Relaxed structures from a DFT study of a free-standing (011) film of 8 cation layers cut from antipolar orthorhombic (Pbca) HfO2; indexed on a 10.0 × 5.2 × 5.0 Å cell, bare

They can include metastable forms, forms that only their symmetry keeps from distorting, and reference structures, such as a clean host or a free molecule. Many lattices were held, and may come from another functional. Learned potentials proposed many of the starting structures, and made any amorphous part.

A film (32 Hf and 64 O atoms), relaxed in r2SCAN+rVV10:
96
Lattice="7.2538 0 0 0 9.9764 0 0 0 28.2" pbc="T T F"
O 1.264 0.62 6.99
O 1.424 5.932 7.039
O 6.119 3.052 7.511
O 5.016 5.395 7.603
O 4.818 0.461 7.678
O 5.892 7.917 7.747
Hf 3.212 6.251 7.799
Hf 2.876 1.272 7.914
Hf 6.762 1.292 7.919
Hf 6.894 6.249 7.919
O 3.221 3.207 8.084
O 3.069 8.076 8.502
O 1.126 1.956 9.096
Hf 5.01 3.774 9.093
Hf 4.985 8.907 9.256
O 6.975 4.764 9.403
O 3.132 5.313 9.502
O 0.543 7.103 9.545
O 6.96 9.737 9.508
O 3.216 0.25 9.651
O 5.697 2.009 9.769
Hf 1.639 3.742 9.823
Hf 1.58 8.81 9.839
O 5.089 7.096 10.341
O 3.233 2.962 10.723
Hf 6.834 6.118 11.199
Hf 6.819 1.165 11.257
O 5.225 4.745 11.318
O 5.118 9.732 11.301
O 1.477 0.23 11.399
O 1.569 5.229 11.439
O 2.444 7.867 11.374
O 0.52 2.953 11.481
Hf 3.535 6.102 11.498
Hf 3.491 1.165 11.59
O 7.027 7.891 12.202
O 5.186 2.03 12.429
Hf 1.46 3.847 13.112
O 6.969 5.233 13.143
O 4.352 7.065 13.145
Hf 1.474 8.818 13.09
O 7.08 0.225 13.225
O 3.403 4.748 13.153
O 3.445 9.734 13.246
O 2.451 2.072 13.274
Hf 5.342 3.842 13.305
Hf 5.37 8.83 13.257
O 1.646 7.035 14.038
O 7.057 2.943 14.163
Hf 3.332 1.148 14.943
Hf 3.361 6.136 14.896
O 6.252 7.906 14.927
O 5.257 0.244 14.954
O 5.3 5.23 15.047
O 1.622 9.753 14.975
Hf 7.228 1.161 15.111
O 4.351 2.913 15.056
O 1.733 4.745 15.057
Hf 7.243 6.131 15.088
O 3.517 7.948 15.772
O 1.676 2.088 15.999
Hf 5.212 8.813 16.61
Hf 5.168 3.876 16.703
O 0.928 7.025 16.72
O 6.258 2.112 16.826
O 7.133 4.749 16.762
O 7.226 9.749 16.802
O 3.584 0.246 16.899
O 3.478 5.233 16.883
Hf 1.884 8.813 16.943
Hf 1.868 3.86 17.002
O 5.469 7.016 17.478
O 3.614 2.882 17.86
Hf 7.123 1.168 18.362
Hf 7.064 6.237 18.378
O 3.006 7.97 18.432
O 5.486 9.728 18.55
O 1.743 0.241 18.693
O 0.906 2.875 18.656
O 5.571 4.665 18.699
O 1.728 5.215 18.797
Hf 3.717 1.072 18.944
Hf 3.693 6.204 19.107
O 0.323 8.023 19.104
O 5.634 1.902 19.698
O 5.481 6.771 20.117
Hf 1.808 3.73 20.282
Hf 1.94 8.686 20.282
Hf 5.826 8.707 20.286
Hf 5.489 3.727 20.401
O 2.812 2.063 20.454
O 3.884 9.518 20.523
O 3.687 4.584 20.597
O 2.583 6.926 20.69
O 0.024 4.048 21.161
O 0.184 9.36 21.21

A film (32 Hf and 64 O atoms), relaxed in r2SCAN+rVV10:
96
Lattice="7.2538 0 0 0 9.9764 0 0 0 28.5" pbc="T T F"
O 1.267 0.625 6.978
O 1.43 5.935 7.033
O 6.122 3.053 7.501
O 5.02 5.395 7.596
O 4.82 0.462 7.672
O 5.888 7.915 7.74
Hf 3.219 6.255 7.792
Hf 2.877 1.274 7.907
Hf 6.766 1.294 7.91
Hf 6.898 6.251 7.911
O 3.224 3.21 8.075
O 3.071 8.077 8.501
O 1.13 1.958 9.087
Hf 5.014 3.775 9.083
Hf 4.987 8.91 9.249
O 6.979 4.766 9.394
O 3.136 5.317 9.495
O 0.544 7.106 9.537
O 6.964 9.738 9.501
O 3.216 0.252 9.644
O 5.704 2.01 9.759
Hf 1.643 3.745 9.813
Hf 1.582 8.811 9.839
O 5.09 7.102 10.342
O 3.238 2.963 10.712
Hf 6.839 6.12 11.191
Hf 6.822 1.167 11.251
O 5.227 4.75 11.307
O 5.121 9.734 11.293
O 1.479 0.23 11.395
O 1.571 5.23 11.429
O 2.444 7.867 11.375
O 0.522 2.956 11.47
Hf 3.535 6.105 11.489
Hf 3.492 1.168 11.582
O 7.031 7.894 12.196
O 5.191 2.029 12.412
Hf 1.461 3.844 13.103
O 3.402 4.751 13.139
O 6.972 5.239 13.136
Hf 1.473 8.827 13.097
O 7.086 0.231 13.228
O 4.341 7.076 13.152
Hf 5.383 8.836 13.244
O 3.447 9.729 13.246
O 2.452 2.065 13.257
Hf 5.345 3.842 13.291
O 1.648 7.046 14.042
O 7.06 2.946 14.156
O 5.261 0.233 14.946
Hf 3.332 1.135 14.932
Hf 3.36 6.153 14.87
O 6.246 7.907 14.915
O 4.358 2.895 15.005
O 1.73 4.757 15.042
O 5.296 5.214 15.04
O 1.625 9.737 15
Hf 7.237 1.168 15.132
Hf 7.231 6.128 15.09
O 1.692 2.099 15.945
O 3.489 7.912 15.886
Hf 5.25 8.859 16.611
Hf 5.197 3.796 16.669
O 0.887 7.049 16.721
O 6.283 2.103 16.811
O 7.126 4.761 16.777
O 7.242 9.76 16.832
O 3.618 0.225 16.894
O 3.45 5.235 16.853
Hf 1.849 3.833 16.967
Hf 1.881 8.807 17.005
O 5.409 6.991 17.395
O 3.593 2.877 17.747
Hf 7.024 6.276 18.384
Hf 7.16 1.121 18.485
O 1.862 0.306 18.628
O 5.43 9.7 18.586
O 1.006 2.856 18.655
O 5.477 4.68 18.654
Hf 3.806 6.181 18.733
O 2.828 7.889 18.707
O 1.654 5.311 18.788
Hf 3.813 1.084 18.934
O 0.301 8.136 19.001
O 5.576 2.067 19.484
O 5.445 6.881 19.92
Hf 1.721 3.851 20.23
Hf 1.719 8.975 20.309
O 0.115 0.381 20.398
Hf 5.19 3.751 20.378
Hf 5.975 8.734 20.419
O 3.228 2.495 20.464
O 3.518 5.029 20.468
O 3.763 9.577 20.592
O 7.1 4.05 20.995
O 0.358 8.166 21.522

A film (32 Hf and 64 O atoms), relaxed in r2SCAN+rVV10:
96
Lattice="7.2538 0 0 0 9.9764 0 0 0 28.1" pbc="T T F"
O 1.267 0.604 6.989
O 1.439 5.942 7.034
O 6.125 3.043 7.495
O 5.027 5.389 7.588
O 4.819 0.453 7.674
O 5.879 7.908 7.743
Hf 3.23 6.261 7.789
Hf 2.879 1.261 7.912
Hf 6.766 1.283 7.912
Hf 6.903 6.251 7.911
O 3.226 3.196 8.086
O 3.07 8.079 8.506
O 1.128 1.95 9.088
Hf 5.023 3.772 9.074
Hf 4.985 8.906 9.258
O 6.985 4.762 9.387
O 3.144 5.31 9.485
O 0.544 7.106 9.538
O 6.959 9.734 9.506
O 3.216 0.251 9.654
O 5.7 2.006 9.757
Hf 1.647 3.738 9.809
Hf 1.581 8.809 9.843
O 5.091 7.095 10.336
O 3.224 2.96 10.733
Hf 6.845 6.115 11.195
Hf 6.815 1.165 11.252
O 5.236 4.745 11.302
O 5.114 9.727 11.302
O 1.473 0.226 11.402
O 1.576 5.227 11.418
O 2.444 7.861 11.375
O 0.514 2.953 11.472
Hf 3.541 6.098 11.478
Hf 3.486 1.164 11.596
O 7.024 7.89 12.201
O 5.19 2.025 12.414
Hf 1.464 3.846 13.096
O 3.412 4.744 13.129
O 6.989 5.236 13.134
O 4.35 7.069 13.138
Hf 1.466 8.817 13.096
O 7.07 0.226 13.228
O 2.443 2.061 13.274
Hf 5.36 3.841 13.287
Hf 5.374 8.833 13.258
O 3.441 9.727 13.258
O 1.652 7.035 14.037
O 7.064 2.949 14.165
Hf 3.373 6.15 14.849
Hf 3.319 1.138 14.949
O 6.246 7.906 14.935
O 5.242 0.234 14.976
O 4.383 2.888 15.02
O 1.749 4.746 15.035
O 5.328 5.225 15.014
O 1.598 9.717 14.993
Hf 7.225 1.154 15.116
Hf 0.001 6.131 15.121
O 3.505 7.908 15.849
O 1.676 2.064 15.97
Hf 5.197 8.813 16.611
Hf 5.244 3.858 16.651
O 0.948 7.025 16.728
O 7.161 4.758 16.779
O 3.534 5.202 16.796
O 7.198 9.817 16.811
O 3.507 0.221 16.907
O 6.313 2.132 16.854
Hf 1.863 3.835 16.946
Hf 1.815 8.832 17.013
O 5.481 6.989 17.473
O 3.648 2.852 17.747
Hf 7.103 1.185 18.438
O 5.313 9.789 18.536
O 1.816 5.191 18.584
Hf 7.203 6.35 18.559
O 2.901 7.878 18.565
O 1 2.854 18.711
O 5.537 4.647 18.673
Hf 3.871 6.145 18.694
O 1.745 0.3 18.821
O 0.224 8.337 18.787
Hf 3.639 1.175 18.931
O 5.598 1.894 19.686
O 5.466 6.89 19.977
Hf 1.722 4.041 20.25
Hf 1.651 8.549 20.26
Hf 5.573 8.805 20.271
O 3.177 2.567 20.448
Hf 5.217 3.725 20.385
O 1.138 6.645 20.436
O 3.603 5.049 20.462
O 3.653 9.419 20.639
O 7.088 4.014 21.025
O 0.003 9.428 21.111

A film (32 Hf and 64 O atoms), relaxed in r2SCAN+rVV10:
96
Lattice="7.2538 0 0 0 9.9764 0 0 0 28.3" pbc="T T F"
O 1.282 0.613 6.986
O 1.437 5.923 7.041
O 6.135 3.045 7.515
O 5.033 5.389 7.605
O 4.835 0.455 7.679
O 5.908 7.912 7.745
Hf 3.229 6.242 7.798
Hf 2.891 1.271 7.911
Hf 6.781 1.286 7.92
Hf 6.908 6.243 7.919
O 3.24 3.208 8.071
O 3.087 8.065 8.506
O 1.149 1.954 9.087
Hf 5.022 3.765 9.098
Hf 5.003 8.903 9.252
O 6.99 4.759 9.404
O 3.148 5.31 9.503
O 0.555 7.1 9.547
O 6.979 9.732 9.512
O 3.232 0.242 9.646
O 5.716 1.998 9.772
Hf 1.655 3.74 9.816
Hf 1.598 8.803 9.842
O 5.108 7.094 10.344
O 3.259 2.952 10.699
Hf 6.845 6.113 11.195
Hf 6.833 1.158 11.269
O 5.237 4.74 11.316
O 5.136 9.721 11.306
O 1.492 0.227 11.399
O 1.588 5.223 11.441
O 2.452 7.86 11.382
O 0.536 2.947 11.467
Hf 3.554 6.101 11.501
Hf 3.512 1.16 11.577
O 7.043 7.877 12.229
O 5.199 2.026 12.422
Hf 1.471 3.834 13.102
O 6.981 5.227 13.132
O 4.369 7.066 13.148
Hf 1.485 8.837 13.099
O 7.094 0.225 13.248
O 2.477 2.07 13.24
O 3.418 4.74 13.155
Hf 5.359 3.828 13.316
Hf 5.392 8.827 13.261
O 3.459 9.726 13.251
O 7.073 2.924 14.147
O 1.67 7.076 14.092
O 5.268 0.255 14.943
Hf 3.341 1.168 14.916
Hf 3.372 6.093 14.895
O 4.386 2.906 15.044
O 1.698 4.753 15.019
O 6.226 7.884 14.978
O 1.624 9.758 14.992
O 5.336 5.23 15.059
Hf 0.008 6.118 15.056
Hf 7.23 1.185 15.18
O 1.711 2.134 15.945
O 3.562 7.853 15.922
Hf 5.222 8.883 16.594
Hf 5.165 3.866 16.742
O 7.137 4.765 16.741
O 3.456 5.135 16.744
O 3.547 0.241 16.848
O 0.853 7.052 16.777
O 6.239 2.102 16.856
Hf 1.92 8.81 16.936
O 7.239 9.735 16.872
Hf 1.861 3.856 16.994
O 3.553 2.914 17.893
O 5.588 7.465 18.019
Hf 7.149 6.194 18.373
O 5.34 9.922 18.433
Hf 7.073 1.117 18.541
O 1.743 0.206 18.559
O 0.855 2.851 18.615
O 5.636 4.754 18.701
O 2.692 7.857 18.671
Hf 3.682 1.136 18.916
O 1.68 5.168 18.975
O 5.431 2.117 19.705
O 0.289 7.603 19.724
Hf 3.212 6.356 19.945
Hf 5.644 8.534 19.926
Hf 1.662 3.514 20.341
Hf 1.782 8.98 20.307
Hf 5.418 3.918 20.435
O 3.837 9.486 20.398
O 7.136 9.951 20.386
O 2.49 1.758 20.493
O 5.084 6.688 20.545
O 3.47 4.425 20.83
O 7.209 3.935 21.257
O 2.329 7.337 21.314

A film (32 Hf and 64 O atoms), relaxed in r2SCAN+rVV10:
96
Lattice="7.2538 0 0 0 9.9764 0 0 0 28.4" pbc="T T F"
O 6.403 2.65 7.007
O 1.531 6.031 7.044
O 5.269 5.543 7.477
O 3.649 3.283 7.753
O 6.246 8.205 7.808
O 1.601 0.022 7.914
O 4.905 0.485 7.899
Hf 3.323 6.057 7.864
Hf 6.957 1.002 8.001
Hf 7.078 6.451 7.96
Hf 3.095 1.434 8.367
Hf 5.513 3.619 8.38
O 1.199 2.371 8.576
O 3.309 7.856 8.596
O 7.062 4.804 9.332
Hf 5.062 8.835 9.382
O 6.045 2.109 9.639
O 3.115 5.221 9.599
O 0.632 7.121 9.685
O 6.999 9.765 9.745
Hf 1.669 8.853 9.761
O 3.403 0.048 9.862
Hf 1.601 3.781 9.922
O 3.16 2.505 10.274
O 5.191 7.062 10.413
Hf 6.878 6.113 11.302
O 1.505 0.238 11.43
Hf 6.826 1.16 11.376
O 2.497 7.871 11.449
O 0.634 2.921 11.51
O 5.198 9.724 11.457
O 5.281 4.836 11.554
O 1.611 5.207 11.557
Hf 3.581 6.113 11.564
Hf 3.527 1.085 11.695
O 5.18 2.117 12.373
O 7.036 7.829 12.377
Hf 1.508 8.808 13.13
Hf 1.478 3.845 13.232
O 3.407 4.74 13.246
O 7.119 0.218 13.329
O 2.525 2.091 13.291
O 7.043 5.218 13.264
O 4.361 7.073 13.26
Hf 5.373 3.871 13.41
Hf 5.411 8.805 13.385
O 3.474 9.715 13.362
O 7.075 2.885 14.193
O 1.68 7.091 14.203
O 5.281 0.261 15.034
Hf 3.344 1.171 15.011
Hf 3.382 6.105 14.986
O 4.394 2.903 15.136
O 1.711 4.757 15.132
O 6.23 7.884 15.105
O 1.635 9.757 15.067
O 5.348 5.235 15.151
Hf 0.023 6.131 15.164
Hf 7.247 1.167 15.266
O 1.719 2.146 16.018
O 3.574 7.858 16.024
Hf 5.228 8.89 16.701
Hf 5.175 3.864 16.832
O 7.145 4.769 16.839
O 3.473 5.14 16.842
O 3.557 0.252 16.939
O 6.258 2.105 16.947
O 0.868 7.055 16.886
Hf 1.929 8.816 17.02
O 7.25 9.738 16.965
Hf 1.877 3.863 17.094
O 3.564 2.914 17.984
O 5.596 7.471 18.122
Hf 7.155 6.195 18.474
O 5.351 9.928 18.533
Hf 7.086 1.123 18.634
O 1.756 0.211 18.651
O 0.87 2.854 18.711
O 5.641 4.755 18.797
O 2.708 7.867 18.758
Hf 3.693 1.141 19.014
O 1.693 5.172 19.066
O 5.446 2.121 19.8
O 0.302 7.605 19.821
Hf 3.238 6.358 20.021
Hf 5.659 8.541 20.028
Hf 1.676 3.523 20.436
Hf 1.797 8.976 20.396
Hf 5.431 3.92 20.532
O 3.85 9.491 20.497
O 7.153 9.954 20.481
O 2.507 1.769 20.589
O 5.103 6.692 20.644
O 3.484 4.432 20.921
O 7.224 3.944 21.352
O 2.35 7.329 21.393
